Relaxed structures: P6/mmm AlB2(10-12) on I-42m Cu2HgSiTe4(001)

2 cells of AlB2(10-12) on 1 of Cu2HgSiTe4(001), with [1-210] along [100]; the film is strained by +2.4% and +0.0% in the plane and −0.1% along its normal. The learned potential PET-MAD placed the film on the substrate, for up to three pairs of terminations. DFT then relaxed up to 6 Å on each side of the interface, with the rest of the substrate held and the rest of the film rigid, and the same atoms of each slab alone.

The interface (16 Al, 32 B, 8 Cu, 4 Hg, 4 Si and 16 Te atoms), relaxed in r2SCAN+rVV10:
80
Lattice="6.1213 0 0 0 6.1213 0 0 0 48" pbc="T T F"
Cu 3.059 0.046 7.235
Te 4.968 1.529 7.263
Te 1.196 4.625 7.263
Hg 3.053 3.045 8.761
Si 6.12 6.12 8.927
Te 1.426 1.411 10.487
Te 4.687 4.707 10.479
Cu 3.061 0 11.832
Cu 0 3.061 11.832
Te 4.463 1.659 13.183
Te 1.659 4.463 13.183
Hg 0 0 14.781
Si 3.061 3.061 14.781
Te 1.659 1.659 16.378
Te 4.463 4.463 16.378
Cu 3.061 0 17.729
Cu 0 3.061 17.729
Te 4.719 1.402 19.079
Te 1.402 4.719 19.079
Si 0 0 20.677
Hg 3.061 3.061 20.677
Te 1.402 1.402 22.275
Te 4.719 4.719 22.275
Cu 3.061 0 23.626
Cu 0 3.061 23.626
Te 4.447 1.684 24.951
Te 1.621 4.499 24.979
Hg 0.03 0.169 26.578
Si 3.053 3.102 26.558
Te 1.877 1.557 28.169
Te 4.72 4.348 28.239
Cu 0.298 2.937 29.685
Al 3.234 5.271 30.473
Al 0.422 5.214 30.573
B 0.243 1.285 31.06
B 3.32 1.298 31.187
B 4.83 0.547 31.45
B 1.779 0.594 31.534
Al 1.899 2.924 31.591
Al 4.804 2.839 31.653
B 4.83 5.121 32.296
B 1.763 5.2 32.446
B 0.24 4.463 32.832
B 3.291 4.454 32.83
Al 0.242 0.72 33.277
Al 3.297 0.672 33.319
B 0.232 2.998 33.736
B 3.286 3.006 33.759
B 1.754 2.293 34.227
B 4.819 2.286 34.211
Al 4.821 4.577 34.633
Al 1.753 4.591 34.67
B 1.757 0.823 35.13
B 4.824 0.805 35.102
B 0.229 0.097 35.586
B 3.29 0.097 35.586
Al 0.233 2.425 36.05
Al 3.294 2.425 36.05
B 0.229 4.763 36.5
B 3.289 4.763 36.5
B 1.759 4.043 36.973
B 4.82 4.043 36.973
Al 1.763 0.251 37.437
Al 4.823 0.251 37.437
B 1.758 2.551 37.83
B 4.819 2.551 37.83
B 0.228 1.825 38.266
B 3.289 1.825 38.266
Al 0.231 4.288 38.791
Al 3.292 4.288 38.791
B 0.227 0.414 39.268
B 3.288 0.414 39.268
B 1.76 5.863 39.76
B 4.82 5.863 39.76
Al 1.764 2.071 40.161
Al 4.824 2.071 40.161
B 1.76 4.298 40.622
B 4.821 4.298 40.622
B 0.23 3.552 40.859
B 3.291 3.552 40.859

The strained slab of P6/mmm AlB2(10-12) alone (16 Al and 32 B atoms), relaxed in r2SCAN+rVV10:
48
Lattice="6.1213 0 0 0 6.1213 0 0 0 24" pbc="T T F"
Al 1.772 2.573 6.681
Al 4.833 2.57 6.672
Al 0.253 4.948 7.014
Al 3.292 4.948 7.014
B 0.242 1.111 7.136
B 3.301 1.112 7.136
B 1.772 0.549 7.703
B 4.832 0.546 7.697
B 1.772 5.308 8.776
B 4.833 5.304 8.768
B 0.241 4.557 9.194
B 3.302 4.558 9.194
Al 0.243 0.877 9.49
Al 3.301 0.877 9.49
B 0.241 3.068 10.089
B 3.302 3.069 10.088
B 1.772 2.344 10.531
B 4.832 2.343 10.53
Al 1.772 4.632 10.909
Al 4.832 4.631 10.908
B 1.771 0.865 11.444
B 4.832 0.864 11.442
B 0.24 0.131 11.87
B 3.301 0.131 11.87
Al 0.244 2.459 12.334
Al 3.305 2.459 12.334
B 0.24 4.797 12.784
B 3.3 4.797 12.784
B 1.77 4.077 13.257
B 4.83 4.077 13.257
Al 1.773 0.285 13.722
Al 4.834 0.285 13.722
B 1.769 2.585 14.115
B 4.829 2.585 14.115
B 0.239 1.859 14.55
B 3.3 1.859 14.55
Al 0.242 4.322 15.075
Al 3.303 4.322 15.075
B 0.238 0.447 15.553
B 3.298 0.447 15.553
B 1.77 5.897 16.044
B 4.831 5.897 16.044
Al 1.774 2.105 16.446
Al 4.835 2.105 16.446
B 1.771 4.332 16.906
B 4.832 4.332 16.906
B 0.241 3.586 17.143
B 3.302 3.586 17.143

The interface (16 Al, 32 B, 8 Cu, 4 Hg, 4 Si and 16 Te atoms), relaxed in r2SCAN+rVV10:
80
Lattice="6.1213 0 0 0 6.1213 0 0 0 48" pbc="T T F"
Cu 3.059 0.046 7.296
Te 4.968 1.529 7.324
Te 1.196 4.625 7.324
Hg 3.053 3.045 8.821
Si 6.12 6.12 8.987
Te 1.426 1.411 10.548
Te 4.687 4.707 10.54
Cu 3.061 0 11.893
Cu 0 3.061 11.893
Te 4.463 1.659 13.243
Te 1.659 4.463 13.243
Hg 0 0 14.841
Si 3.061 3.061 14.841
Te 1.659 1.659 16.439
Te 4.463 4.463 16.439
Cu 3.061 0 17.789
Cu 0 3.061 17.789
Te 4.719 1.402 19.14
Te 1.402 4.719 19.14
Si 0 0 20.738
Hg 3.061 3.061 20.738
Te 1.402 1.402 22.335
Te 4.719 4.719 22.335
Cu 3.061 0 23.686
Cu 0 3.061 23.686
Te 4.429 1.715 25.01
Te 1.604 4.506 25.04
Si 2.989 3.089 26.646
Hg 5.84 6.066 26.633
Te 1.857 1.316 28.118
Te 4.809 4.016 28.251
Cu 1.255 2.818 30.041
B 4.347 4.949 30.312
B 1.288 4.981 30.538
Al 2.847 0.407 30.66
B 2.785 4.215 30.837
B 5.908 4.213 30.868
Al 5.864 0.357 31.016
B 2.816 2.627 31.643
B 5.867 2.638 31.661
B 4.338 1.867 32.09
B 1.282 1.931 32.161
Al 4.332 4.185 32.471
Al 1.304 4.27 32.614
B 4.341 0.431 33.063
B 1.28 0.471 33.102
B 2.815 5.832 33.515
B 5.871 5.84 33.52
Al 2.826 2.018 33.874
Al 5.865 2.034 33.896
B 2.813 4.368 34.433
B 5.871 4.372 34.428
B 1.28 3.639 34.877
B 4.342 3.628 34.853
Al 1.284 5.979 35.321
Al 4.344 5.979 35.321
B 1.278 2.189 35.781
B 4.339 2.189 35.781
B 2.809 1.476 36.248
B 5.87 1.476 36.248
Al 2.813 3.805 36.699
Al 5.874 3.805 36.699
B 2.808 6.113 37.13
B 5.869 6.113 37.13
B 1.278 5.39 37.563
B 4.338 5.39 37.563
Al 1.282 1.635 38.04
Al 4.342 1.635 38.04
B 1.277 3.963 38.525
B 4.338 3.963 38.525
B 2.809 3.285 39.021
B 5.87 3.285 39.021
Al 2.808 5.622 39.559
Al 5.869 5.622 39.559
B 2.807 1.744 39.907
B 5.868 1.744 39.907
B 1.278 0.999 40.165
B 4.338 0.999 40.165
Al 1.284 3.237 40.799
Al 4.344 3.237 40.799

The strained slab of P6/mmm AlB2(10-12) alone (16 Al and 32 B atoms), relaxed in r2SCAN+rVV10:
48
Lattice="6.1213 0 0 0 6.1213 0 0 0 24" pbc="T T F"
B 1.083 5.061 6.834
B 4.144 5.061 6.834
B 2.613 4.302 7.153
B 5.674 4.302 7.153
Al 2.613 0.443 7.272
Al 5.674 0.443 7.272
B 2.613 2.713 7.992
B 5.673 2.713 7.993
B 1.082 1.998 8.481
B 4.143 1.998 8.481
Al 1.082 4.27 8.856
Al 4.143 4.27 8.856
B 1.082 0.551 9.45
B 4.143 0.551 9.45
B 2.613 5.936 9.881
B 5.673 5.936 9.881
Al 2.612 2.122 10.225
Al 5.673 2.122 10.225
B 2.612 4.461 10.763
B 5.673 4.461 10.763
B 1.082 3.729 11.215
B 4.142 3.729 11.215
Al 1.085 6.072 11.666
Al 4.145 6.072 11.666
B 1.079 2.282 12.126
B 4.14 2.282 12.126
B 2.61 1.569 12.594
B 5.67 1.569 12.594
Al 2.614 3.898 13.044
Al 5.675 3.898 13.044
B 2.609 0.085 13.476
B 5.67 0.085 13.476
B 1.079 5.483 13.908
B 4.139 5.483 13.908
Al 1.083 1.728 14.386
Al 4.143 1.728 14.386
B 1.078 4.056 14.87
B 4.139 4.056 14.87
B 2.61 3.378 15.367
B 5.671 3.378 15.367
Al 2.609 5.715 15.904
Al 5.67 5.715 15.904
B 2.608 1.837 16.253
B 5.669 1.837 16.253
B 1.079 1.093 16.511
B 4.139 1.093 16.511
Al 1.085 3.33 17.144
Al 4.145 3.33 17.144
